Relaxed crystal structures

Ag2BeGeO4 (Pc), relaxed in r2SCAN:
{"group": "Pn", "cell": {"a": 6.942, "b": 5.27, "c": 5.215, "beta": 89.71}, "sites": [["Ag", "2a", 0.755, 0.2066, 0.97], ["Ag", "2a", 0.4969, 0.7236, 0.975], ["Be", "2a", 0.2519, 0.2038, -0.0211], ["Ge", "2a", 0.0001, 0.7018, -0.0204], ["O", "2a", 0.0657, 0.3847, 0.9122], ["O", "2a", 0.1949, 0.9059, 0.9087], ["O", "2a", 0.943, 0.7223, 0.3087], ["O", "2a", 0.8005, 0.7759, 0.7872]]}
